Relaxed structures from a DFT study of the asymmetric 50.1° grain boundary (2 -3 0)/(-2 8 -7) (Σ39) in fluorite CoSi2

They can include metastable forms and reference structures, such as a clean host or a free molecule. Learned potentials proposed many of the starting structures, and made any amorphous part.

A form of the boundary (132 Co and 264 Si atoms), relaxed in r2SCAN:
396
Lattice="9.9445 0 -0.0015 4.2619 15.3666 -0.0095 1.1146 -7.6526 32.7551" pbc="T T T"
Si 6.032 3.81 0.009
Si 6.749 6.407 0.004
Si 7.453 8.941 -0.008
Si 8.886 14.102 0.003
Co 3.892 3.029 0.361
Co 5.326 8.183 0.377
Co 6.751 13.32 0.362
Si 1.758 2.24 0.714
Si 2.476 4.801 0.724
Si 3.191 7.399 0.729
Si 3.914 9.969 0.746
Si 4.621 12.53 0.739
Si 5.326 15.084 0.721
Co 10.292 4.017 1.103
Co 11.72 9.175 1.102
Co 13.154 14.296 1.168
Si 9.585 8.397 1.448
Si 7.467 0.695 1.504
Si 8.164 3.226 1.49
Si 8.875 5.789 1.452
Si 10.302 10.953 1.476
Si 11.015 13.504 1.494
Co 6.742 5.013 1.829
Co 8.157 10.17 1.816
Co 5.333 -0.096 1.86
Si 3.893 1.664 2.208
Si 4.61 4.231 2.19
Si 5.32 6.792 2.207
Si 6.022 9.381 2.21
Si 6.749 11.953 2.222
Si 7.454 14.494 2.217
Co 3.184 5.997 2.544
Co 1.748 0.882 2.584
Co 4.614 11.173 2.59
Si 11.006 5.204 2.941
Si 11.709 7.767 2.917
Si 12.428 10.367 2.928
Si 9.589 0.064 3.043
Si 10.297 2.667 2.962
Si 13.143 12.937 3.024
Co 9.573 6.997 3.266
Co 11.002 12.133 3.34
Co 8.187 1.858 3.372
Si 7.437 6.217 3.648
Si 8.135 8.744 3.613
Si 8.855 11.359 3.639
Si 6.047 1.075 3.7
Si 6.752 3.633 3.663
Si 9.6 13.921 3.723
Co 4.627 2.858 4.033
Co 6.007 7.989 4.059
Co 7.461 13.149 4.098
Si 2.491 2.087 4.394
Si 3.196 4.627 4.391
Si 3.884 7.184 4.377
Si 4.616 9.782 4.423
Si 5.316 12.338 4.421
Si 1.767 -0.46 4.452
Co 12.417 8.966 4.748
Co 11.008 3.838 4.833
Co 13.834 14.062 5.024
Si 9.596 5.612 5.075
Si 10.254 8.198 5.103
Si 10.954 10.697 5.112
Si 8.198 0.538 5.227
Si 8.888 3.026 5.235
Si 11.689 13.217 5.212
Co 8.745 9.941 5.439
Co 7.476 4.815 5.48
Co 6.081 -0.277 5.612
Si 3.922 -1.04 5.943
Si 4.65 1.529 5.862
Si 5.348 4.052 5.864
Si 6.038 6.612 5.871
Si 6.693 9.132 5.917
Si 7.418 11.796 5.886
Co 3.896 5.808 6.219
Co 2.534 0.766 6.261
Co 5.31 11.014 6.316
Si 13.156 10.131 6.538
Si 12.437 7.587 6.577
Si 10.342 0.025 6.674
Si 11.027 2.545 6.69
Si 11.737 5.006 6.666
Si 13.626 12.662 6.849
Co 10.32 6.773 6.902
Si 8.19 6.124 7.147
Si 9.379 11.076 7.14
Co 11.558 11.666 7.076
Co 8.92 1.663 7.218
Si 6.721 1.084 7.29
Si 6.205 -1.637 7.363
Si 7.503 3.557 7.432
Si 8.906 8.583 7.369
Co 5.368 2.772 7.78
Co 6.784 7.745 7.822
Si 4.559 7.054 7.946
Si 6.047 12.304 7.942
Si 3.308 2.08 7.965
Co 8.215 13.154 7.995
Si 2.325 -0.458 8.134
Si 3.96 4.554 8.104
Si 5.403 9.596 8.051
Co 13.057 8.875 8.42
Si 8.158 -0.137 8.778
Co 11.633 3.728 8.766
Si 10.057 5.486 8.763
Si 11.079 7.713 8.8
Co 10.29 9.827 8.865
Si 9.596 2.774 9.033
Co 12.243 13.028 8.989
Co 7.649 5.286 9.098
Si 10.145 12.062 9.078
Co 10.26 0.344 9.21
Si 12.305 10.768 9.225
Si 10.151 -1.909 9.482
Si 6.033 3.78 9.735
Si 4.131 -0.525 9.942
Si 2.112 1.497 9.863
Co 4.836 5.907 9.928
Si 4.618 8.402 10.039
Co 6.598 9.455 10.03
Co 4.627 1.696 10.121
Si 2.73 5.258 10.066
Si 6.729 11.772 10.116
Si 6.815 7.171 10.221
Si 6.52 0.644 10.347
Si 8.754 10.355 10.482
Co 8.734 12.737 10.561
Si 6.61 -1.77 10.815
Si 8.824 1.248 10.912
Co 8.469 3.48 10.881
Co 10.954 6.471 10.865
Si 8.756 5.753 10.953
Si 10.828 8.909 10.965
Si 10.701 4.139 11.155
Co 13.013 9.618 11.162
Si 13.014 12.056 11.166
Si 10.848 -0.293 11.412
Co 0.934 -2.592 11.531
Si 12.966 7.338 11.545
Co 2.993 0.626 11.742
Si 5.211 10.447 11.65
Si 3.028 2.896 11.752
Co 5.096 3.741 11.85
Si 3.004 -1.706 12.001
Si 5.284 5.984 12.136
Si 7.336 8.993 12.198
Si 5.091 1.444 12.302
Co 7.404 6.74 12.45
Si 7.259 4.43 12.549
Si 9.47 12.033 12.528
Co 9.479 9.74 12.577
Si 7.316 -0.218 12.708
Si 9.543 7.464 12.674
Co 7.355 -2.51 12.798
Si 9.345 2.859 12.939
Si 11.619 10.548 12.884
Co 9.419 0.555 12.982
Si 9.485 -1.737 13.183
Si 11.554 5.967 13.204
Co 11.505 3.668 13.251
Si 11.537 1.363 13.425
Si 13.696 9.094 13.404
Co 3.749 6.788 13.573
Si 3.724 4.492 13.681
Si 5.896 12.155 13.662
Co 5.88 9.867 13.761
Si 3.726 -0.118 13.874
Co 3.758 -2.411 14.046
Si 5.898 7.593 13.973
Si 5.843 3.006 14.126
Co 5.88 0.684 14.206
Si 8.029 10.632 14.166
Si 5.898 -1.642 14.406
Si 8.036 6.033 14.512
Si 8.022 1.434 14.639
Co 7.978 3.729 14.559
Si 10.156 9.128 14.682
Co 10.163 6.823 14.797
Si 8.025 -3.145 14.901
Si 10.129 4.514 14.918
Co 12.286 9.929 14.993
Si 10.141 -0.075 15.113
Si 12.287 7.628 15.18
Co 10.163 -2.367 15.268
Si 12.25 3.025 15.377
Si 14.419 10.706 15.384
Co 2.331 0.722 15.476
Si 2.336 -1.575 15.655
Co 4.446 3.815 15.736
Si 4.45 6.129 15.674
Si 4.457 1.512 15.86
Si 6.587 9.223 15.883
Co 6.588 6.917 16.044
Si 4.457 -3.084 16.142
Si 6.573 4.621 16.144
Si 6.576 0.009 16.337
Co 8.725 9.983 16.263
Si 8.74 7.686 16.414
Co 6.591 -2.288 16.487
Si 8.743 3.074 16.607
Si 10.86 10.779 16.608
Co 8.729 0.778 16.707
Si 8.729 -1.528 16.868
Si 10.859 6.183 16.891
Co 10.871 3.881 17.015
Si 10.866 1.567 17.077
Si 12.98 9.271 17.096
Co 12.985 6.973 17.275
Si 0.898 -3.011 17.367
Si 3.066 4.67 17.374
Co 5.154 10.063 17.483
Si 3.029 0.067 17.571
Si 5.175 7.77 17.638
Co 3.03 -2.234 17.758
Si 5.187 3.181 17.833
Si 7.291 10.84 17.85
Co 5.153 0.872 17.954
Si 5.16 -1.433 18.068
Si 7.294 6.261 18.112
Si 7.28 1.662 18.239
Co 7.339 3.966 18.192
Si 9.418 9.337 18.345
Co 9.437 7.011 18.545
Si 7.288 -2.937 18.585
Si 9.473 4.689 18.625
Co 11.558 10.106 18.705
Si 9.418 0.103 18.777
Si 11.59 7.813 18.877
Co 9.436 -2.172 18.99
Si 9.42 -4.46 19.089
Si 11.592 3.203 19.07
Co 11.567 0.907 19.178
Si 1.62 -1.399 19.347
Si 3.779 6.332 19.326
Si 3.762 1.728 19.546
Co 3.811 4.027 19.5
Si 5.831 9.433 19.568
Si 5.972 4.836 19.812
Co 5.897 7.141 19.769
Si 3.697 -2.853 19.866
Si 8.001 7.913 20.043
Co 7.961 10.206 19.953
Si 5.773 0.231 20.077
Si 5.846 -4.338 20.222
Co 5.837 -2.044 20.174
Si 8.057 3.265 20.202
Co 7.912 0.955 20.301
Si 10.225 6.251 20.449
Si 7.98 -1.298 20.553
Si 10.032 1.711 20.615
Si 12.312 9.401 20.75
Co 10.22 3.954 20.9
Si 12.288 4.8 20.999
Co 12.323 7.069 21.008
Si 10.105 -2.752 21.101
Si 2.35 0.357 21.205
Co 14.382 10.288 21.22
Si 4.468 7.989 21.339
Si 2.302 -4.361 21.585
Co 2.303 -1.923 21.589
Si 4.615 3.556 21.596
Si 4.488 -1.213 21.786
Si 6.56 1.942 21.798
Si 6.493 6.447 21.839
Co 4.362 1.224 21.886
Co 6.848 4.215 21.87
Si 8.707 9.465 21.936
Co 6.582 -5.042 22.19
Si 6.562 -2.66 22.269
Si 8.796 7.051 22.404
Si 8.501 0.524 22.53
Si 8.587 -4.077 22.635
Co 10.689 5.999 22.63
Co 8.718 -1.76 22.721
Si 10.698 -0.707 22.712
Si 12.586 2.437 22.685
Co 10.481 1.788 22.823
Si 11.186 8.22 22.809
Si 13.204 6.198 22.888
Si 9.283 3.915 23.016
Si 5.165 9.604 23.269
Si 3.011 -3.073 23.526
Co 5.057 7.351 23.541
Si 5.172 -4.367 23.673
Co 7.667 2.409 23.653
Si 5.72 4.921 23.718
Co 3.074 -5.333 23.761
Co 5.026 -2.131 23.886
Si 4.237 -0.018 23.95
Si 5.259 2.209 23.987
Co 3.683 3.967 23.985
Si 7.158 7.832 23.973
Co 2.259 -1.179 24.331
Si 11.357 3.141 24.647
Si 12.991 8.153 24.617
Si 9.913 -1.9 24.699
Co 7.102 -5.459 24.756
Si 9.269 -4.608 24.809
Si 10.757 0.641 24.805
Si 12.008 5.615 24.786
Co 8.533 -0.05 24.928
Co 9.948 4.923 24.971
Si 7.813 4.138 25.319
Si 6.41 -0.888 25.382
Si 9.111 9.332 25.388
Co 6.396 6.032 25.533
Si 8.595 6.611 25.461
Si 5.937 -3.381 25.611
Si 7.126 1.571 25.604
Co 3.759 -3.971 25.675
Co 4.996 0.922 25.849
Si 1.69 -4.967 25.902
Si 3.579 2.689 26.085
Si 4.289 5.15 26.061
Si 4.975 7.67 26.077
Si 2.16 -2.436 26.213
Si 2.879 0.108 26.174
Co 10.007 -3.319 26.434
Co 11.42 1.887 26.532
Co 12.783 6.929 26.49
Si 8.624 -1.436 26.834
Si 11.394 8.735 26.808
Si 7.898 -4.101 26.865
Si 9.279 1.083 26.88
Si 9.968 3.644 26.886
Si 10.666 6.166 26.889
Co 9.236 7.972 27.139
Co 6.572 -2.246 27.312
Co 7.84 2.881 27.271
Si 3.627 -5.522 27.538
Si 6.429 4.669 27.516
Si 7.118 7.157 27.524
Si 4.363 -3.002 27.639
Si 5.063 -0.503 27.648
Co 1.482 -6.367 27.727
Si 5.721 2.083 27.676
Co 4.308 3.857 27.918
Co 2.899 -1.27 28.002
Si 10 -4.643 28.33
Si 10.7 -2.087 28.328
Si 13.55 8.155 28.298
Si 11.432 0.511 28.373
Si 12.121 3.068 28.36
Si 12.825 5.609 28.357
Co 7.855 -5.454 28.653
Co 9.309 -0.294 28.692
Co 10.689 4.837 28.717
Si 5.716 -6.226 29.028
Si 6.461 -3.664 29.111
Si 7.181 -1.048 29.137
Si 7.879 1.479 29.102
Si 8.564 4.062 29.088
Si 9.269 6.62 29.05
Co 4.315 -4.438 29.411
Co 7.129 5.837 29.379
Co 5.743 0.699 29.485
Si 2.173 -5.242 29.727
Si 5.727 7.631 29.708
Si 2.888 -2.672 29.823
Si 3.608 -0.072 29.834
Si 4.311 2.491 29.81
Si 5.019 5.028 29.789
Co 10.702 -3.477 30.161
Co 12.132 1.698 30.207
Co 13.569 6.813 30.167
Si 7.862 -6.799 30.534
Si 8.567 -4.258 30.528
Si 9.294 -1.686 30.541
Si 9.996 0.903 30.544
Si 11.423 6.031 30.542
Si 10.706 3.464 30.561
Co 7.159 -2.475 30.935
Co 8.574 2.682 30.922
Co 9.984 7.791 30.891
Si 7.849 7 31.247
Si 4.301 -5.809 31.257
Si 5.014 -3.258 31.275
Si 5.731 -0.702 31.303
Si 6.441 1.906 31.299
Si 7.152 4.469 31.261
Co 2.163 -6.601 31.583
Co 3.596 -1.48 31.649
Co 5.024 3.678 31.648
Si 9.991 -7.389 32.029
Si 10.695 -4.835 32.012
Si 11.403 -2.273 32.004
Si 12.126 0.296 32.022
Si 12.84 2.895 32.027
Si 13.558 5.455 32.037
Co 8.565 -5.625 32.389
Co 9.99 -0.488 32.374
Co 11.424 4.666 32.39
Si 6.43 -6.407 32.748
Si 9.284 3.886 32.742

A form of the boundary (128 Co and 256 Si atoms), relaxed in r2SCAN:
384
Lattice="9.9445 0 0.0057 4.2619 15.3666 0.0119 -0.4351 -6.6098 31.7668" pbc="T T T"
Co 4.972 0 0
Co 6.386 5.115 0.005
Co 7.82 10.251 0.012
Si 3.543 1.76 0.35
Si 4.25 4.33 0.335
Si 4.979 6.898 0.378
Si 5.686 9.48 0.377
Si 6.407 12.028 0.42
Si 7.109 14.575 0.421
Co 1.418 0.977 0.743
Co 2.83 6.112 0.693
Co 4.276 11.244 0.812
Si 9.93 2.747 1.048
Si 9.233 0.187 1.112
Si 10.641 5.308 1.053
Si 11.365 7.882 1.132
Si 12.082 10.454 1.143
Si 12.799 13.024 1.139
Co 7.792 1.957 1.422
Co 9.229 7.092 1.45
Co 10.663 12.232 1.493
Si 5.67 1.173 1.835
Si 6.375 3.729 1.813
Si 7.091 6.314 1.824
Si 9.221 13.987 1.844
Si 7.822 8.87 1.851
Si 8.526 11.441 1.864
Co 4.248 2.939 2.184
Co 5.685 8.128 2.219
Co 7.098 13.198 2.282
Si 2.819 4.698 2.489
Si 3.542 7.337 2.508
Si 1.426 -0.379 2.621
Si 2.13 2.131 2.597
Si 4.271 9.891 2.684
Si 4.975 12.403 2.682
Co 10.651 3.915 2.898
Co 12.071 9.087 2.996
Co 13.509 14.196 3.004
Si 8.508 3.172 3.212
Si 9.215 5.685 3.243
Si 7.783 0.579 3.268
Si 9.931 8.275 3.297
Si 10.663 10.854 3.338
Si 11.371 13.393 3.342
Co 5.64 -0.209 3.691
Co 7.081 4.904 3.673
Co 8.517 10.068 3.707
Si 4.239 1.596 4.038
Si 4.932 4.138 4.01
Si 5.665 6.678 3.968
Si 6.367 9.287 4.108
Si 7.1 11.841 4.141
Si 7.783 14.344 4.14
Co 3.507 5.917 4.273
Co 2.143 0.772 4.533
Co 4.973 11.078 4.64
Si 11.353 5.089 4.716
Si 9.924 0.018 4.844
Si 10.695 2.578 4.753
Si 12.059 7.682 4.774
Si 12.807 10.186 4.889
Si 13.536 12.874 4.888
Co 8.532 1.836 5.03
Co 9.888 6.825 5.108
Co 11.402 11.997 5.211
Si 6.374 1.086 5.415
Si 7.045 3.55 5.511
Si 7.773 6.001 5.529
Si 8.518 8.647 5.479
Si 9.262 11.236 5.517
Si 9.906 13.782 5.479
Co 4.887 2.824 5.916
Co 6.411 7.773 5.852
Si 4.26 7.145 6.006
Si 3.458 4.618 6.126
Co 7.796 12.93 6.1
Si 2.063 -0.534 6.377
Si 2.79 1.969 6.361
Si 5.069 9.655 6.431
Si 5.561 12.349 6.545
Co 1.42 3.742 6.713
Co 2.894 8.748 6.748
Co 9.878 -1.2 6.848
Si 9.211 3.008 6.78
Si 10.594 8.059 6.825
Si 8.424 0.533 6.903
Si 9.968 5.606 6.918
Si 12.023 13.363 6.858
Si 11.432 10.593 7.026
Co 6.284 -0.243 7.237
Co 9.12 9.88 7.368
Si 4.909 1.418 7.633
Si 4.137 -0.933 7.677
Co 7.493 4.394 7.719
Si 6.22 6.423 7.653
Si 7.158 8.751 7.678
Si 5.256 4.065 7.779
Co 3.923 6.087 7.882
Co 6.58 10.882 8.026
Si 8.63 11.933 8.086
Si 2.073 5.11 8.562
Co 2.718 0.654 8.67
Si 8.19 2.167 8.72
Co 9.867 4.163 8.654
Si 10.459 13.508 8.661
Si 0.463 -0.045 8.836
Co 10.549 6.839 8.85
Si 2.174 2.811 8.871
Si 8.515 5.955 8.934
Si 10.536 9.166 8.967
Co 12.568 10.09 8.999
Si 12.669 12.333 8.981
Si 2.795 7.801 9.134
Co 4.916 13.024 9.102
Si 4.769 10.808 9.416
Si 2.679 -1.483 9.627
Co 4.093 4.15 9.714
Si 4.501 1.92 9.835
Co 6.901 7.135 9.847
Si 4.74 6.405 9.888
Si 6.588 4.702 10.007
Si 6.859 9.453 9.992
Co 8.97 10.232 10.143
Si 6.932 0.155 10.347
Si 9.143 12.445 10.417
Co 9.027 1.022 10.513
Si 9.015 7.899 10.45
Co 7 -2.106 10.623
Si 9.165 -1.312 10.739
Si 9.157 3.372 10.658
Co 11.367 4.083 10.737
Si 11.219 10.949 10.675
Si 1.21 1.74 10.925
Si 11.228 6.466 10.993
Si 3.341 9.528 11.142
Si 5.484 12.546 11.301
Si 3.325 0.272 11.399
Co 3.37 7.299 11.407
Co 5.469 10.266 11.532
Si 3.304 5.051 11.58
Co 3.373 -1.977 11.695
Co 5.435 1.125 11.73
Si 5.52 8.001 11.667
Si 5.344 3.425 11.785
Si 7.588 11.064 11.892
Co 7.545 4.166 12.033
Si 5.514 -1.17 12.136
Si 7.581 6.485 12.088
Si 7.601 1.858 12.224
Si 9.721 9.569 12.34
Si 9.748 4.955 12.509
Co 9.719 7.255 12.488
Si 9.708 0.376 12.701
Si 11.91 12.634 12.674
Co 11.846 10.344 12.756
Co 9.774 -1.908 12.883
Co 1.936 1.158 12.977
Si 1.921 3.46 12.991
Si 11.843 8.07 12.957
Si 4.048 11.148 13.1
Si 1.939 -1.137 13.276
Si 4.057 1.941 13.481
Co 4.052 4.245 13.493
Si 4.065 6.575 13.469
Si 6.191 9.622 13.624
Co 6.215 7.32 13.727
Si 4.067 -2.639 13.805
Si 6.198 5.018 13.783
Si 6.17 0.478 13.943
Co 8.329 10.424 13.927
Si 8.332 8.121 14.11
Co 6.193 -1.829 14.197
Si 8.279 3.552 14.212
Co 8.302 1.25 14.309
Si 10.441 11.23 14.339
Si 8.34 -1.049 14.497
Si 10.454 2.005 14.641
Co 10.433 4.309 14.571
Si 10.44 6.624 14.599
Si 12.581 9.69 14.843
Si 0.506 -2.577 14.999
Co 12.568 7.392 15.044
Si 2.627 0.517 15.144
Si 2.624 5.094 15.086
Co 4.758 10.49 15.187
Co 2.63 -1.779 15.359
Si 4.781 8.185 15.355
Si 6.893 11.287 15.506
Co 4.758 1.298 15.554
Si 4.76 3.605 15.563
Si 4.752 -0.989 15.755
Si 6.9 6.685 15.828
Co 6.895 4.388 15.886
Si 6.872 2.072 15.956
Si 9.02 9.746 16.029
Si 9.011 5.152 16.221
Co 9.014 7.459 16.23
Si 6.878 -2.53 16.279
Si 8.99 0.571 16.429
Co 11.141 10.536 16.425
Co 9.014 -1.733 16.597
Si 11.145 8.24 16.64
Co 1.203 1.365 16.74
Si 11.148 3.663 16.699
Si 13.266 11.334 16.786
Si 1.191 -0.934 16.942
Si 3.318 6.751 17.143
Si 3.331 2.132 17.185
Co 3.339 4.447 17.213
Si 5.432 9.806 17.287
Si 3.331 -2.473 17.445
Co 5.469 7.506 17.475
Si 5.493 5.205 17.572
Co 7.578 10.585 17.588
Si 5.44 0.636 17.674
Si 7.602 8.279 17.841
Co 5.442 -1.667 17.857
Si 7.574 3.739 18.002
Si 9.704 11.395 17.979
Co 7.557 1.437 18.058
Si 7.581 -0.865 18.16
Si 9.706 2.182 18.315
Co 9.72 4.512 18.291
Si 9.714 6.816 18.303
Si 11.832 9.893 18.508
Si 9.724 -2.391 18.684
Si 1.928 0.687 18.827
Si 11.85 5.297 18.793
Co 11.835 7.599 18.807
Co 3.997 10.664 18.901
Co 1.925 -1.587 19.028
Si 1.861 -3.877 19.111
Si 4.063 8.381 19.084
Co 4.052 1.502 19.296
Si 4.023 3.802 19.275
Si 4.05 -0.813 19.445
Si 6.17 6.899 19.561
Si 8.258 9.927 19.648
Si 6.19 2.272 19.696
Co 6.226 4.591 19.751
Si 6.183 -2.307 19.892
Si 8.428 5.332 19.999
Si 8.251 0.755 20.117
Co 8.337 7.632 20.054
Co 10.398 10.734 20.089
Si 10.467 3.706 20.204
Co 8.303 -1.509 20.252
Co 10.401 1.458 20.378
Si 10.446 8.484 20.385
Si 8.287 -3.789 20.483
Si 10.431 -0.772 20.643
Si 2.544 2.291 20.791
Si 12.561 7.017 20.859
Co 2.404 4.674 21.047
Si 4.606 10.069 21.045
Si 2.552 -2.192 21.11
Si 4.614 5.385 21.127
Co 6.771 10.863 21.162
Si 4.757 0.858 21.334
Co 4.744 7.735 21.271
Si 4.629 -3.688 21.367
Si 6.839 8.602 21.437
Co 4.801 -1.476 21.642
Si 6.912 -0.696 21.792
Si 7.183 4.055 21.777
Co 6.871 1.622 21.937
Si 9.032 2.352 21.897
Si 9.271 6.837 21.949
Co 9.678 4.607 22.07
Si 11.093 10.24 22.157
Si 9.003 -2.051 22.369
Co 8.855 -4.267 22.683
Si 10.977 0.956 22.651
Si 1.103 -3.576 22.804
Co 1.203 -1.333 22.785
Si 3.235 -0.409 22.817
Co 3.222 1.918 22.935
Si 5.257 2.802 22.85
Si 11.598 5.946 22.913
Si 13.308 8.802 22.948
Si 3.312 -4.751 23.123
Co 3.904 4.594 23.131
Si 5.582 6.59 23.064
Co 11.053 8.103 23.115
Si 11.698 3.647 23.222
Si 5.142 -3.176 23.698
Co 7.191 -2.125 23.758
Co 9.848 2.67 23.902
Si 8.516 4.692 24.006
Si 6.613 0.006 24.107
Si 7.551 2.334 24.132
Co 6.279 4.363 24.065
Si 9.634 9.69 24.107
Si 8.863 7.339 24.152
Co 4.651 -1.124 24.416
Co 7.487 9 24.547
Si 2.34 -1.837 24.758
Si 1.749 -4.606 24.926
Si 3.804 3.15 24.867
Si 5.348 8.223 24.882
Co 3.893 9.957 24.936
Co 10.877 0.009 25.037
Si 3.177 0.698 24.96
Si 4.56 5.749 25.005
Co 12.351 5.015 25.071
Si 8.21 -3.592 25.239
Si 8.702 -0.898 25.354
Si 10.982 6.787 25.424
Si 11.708 9.291 25.407
Co 5.975 -4.173 25.685
Si 10.314 4.139 25.658
Si 9.512 1.612 25.778
Co 7.36 0.984 25.932
Co 8.884 5.932 25.869
Si 3.865 -5.025 26.306
Si 4.509 -2.479 26.268
Si 5.253 0.11 26.305
Si 5.998 2.756 26.255
Si 6.726 5.207 26.273
Si 7.397 7.67 26.369
Co 2.369 -3.24 26.573
Co 3.884 1.932 26.677
Co 5.239 6.921 26.754
Si 0.235 -4.117 26.896
Si 0.964 -1.43 26.895
Si 3.847 8.739 26.941
Si 1.712 1.075 27.01
Si 3.077 6.179 27.032
Co 8.799 -2.321 27.144
Si 2.418 3.668 27.069
Co 11.628 7.985 27.251
Co 10.264 2.84 27.512
Si 5.989 -5.587 27.645
Si 6.672 -3.085 27.643
Si 7.404 -0.53 27.676
Si 9.532 7.161 27.746
Si 8.107 2.079 27.817
Si 8.84 4.619 27.774
Co 5.254 -1.311 28.077
Co 6.69 3.853 28.112
Co 8.131 8.966 28.093
Si 2.401 -4.636 28.442
Si 3.108 -2.097 28.447
Si 3.841 0.482 28.487
Si 4.556 3.071 28.541
Si 5.988 8.178 28.516
Si 5.263 5.585 28.572
Co 0.262 -5.439 28.78
Co 1.7 -0.33 28.788
Co 3.121 4.842 28.886
Si 8.796 -3.646 29.102
Si 9.5 -1.134 29.1
Si 11.642 6.626 29.187
Si 12.345 9.136 29.164
Si 10.229 1.42 29.276
Si 10.952 4.059 29.295
Co 6.673 -4.441 29.502
Co 8.086 0.629 29.565
Co 9.523 5.817 29.6
Si 4.55 -5.23 29.941
Si 5.245 -2.684 29.92
Si 5.949 -0.113 29.934
Si 8.101 7.584 29.95
Si 6.68 2.443 29.961
Si 7.396 5.028 29.971
Co 3.108 -3.475 30.291
Co 4.542 1.665 30.334
Co 5.979 6.8 30.363
Si 0.973 -4.267 30.646
Si 1.69 -1.697 30.641
Si 2.406 0.874 30.652
Si 3.13 3.449 30.731
Si 3.842 6.01 30.737
Si 4.539 8.57 30.672
Co 9.496 -2.487 30.973
Co 12.353 7.779 31.042
Co 10.941 2.644 31.091
Si 6.662 -5.818 31.363
Si 7.365 -3.272 31.365
Si 8.085 -0.723 31.408
Si 8.792 1.859 31.407
Si 9.522 4.426 31.449
Si 10.228 6.996 31.434
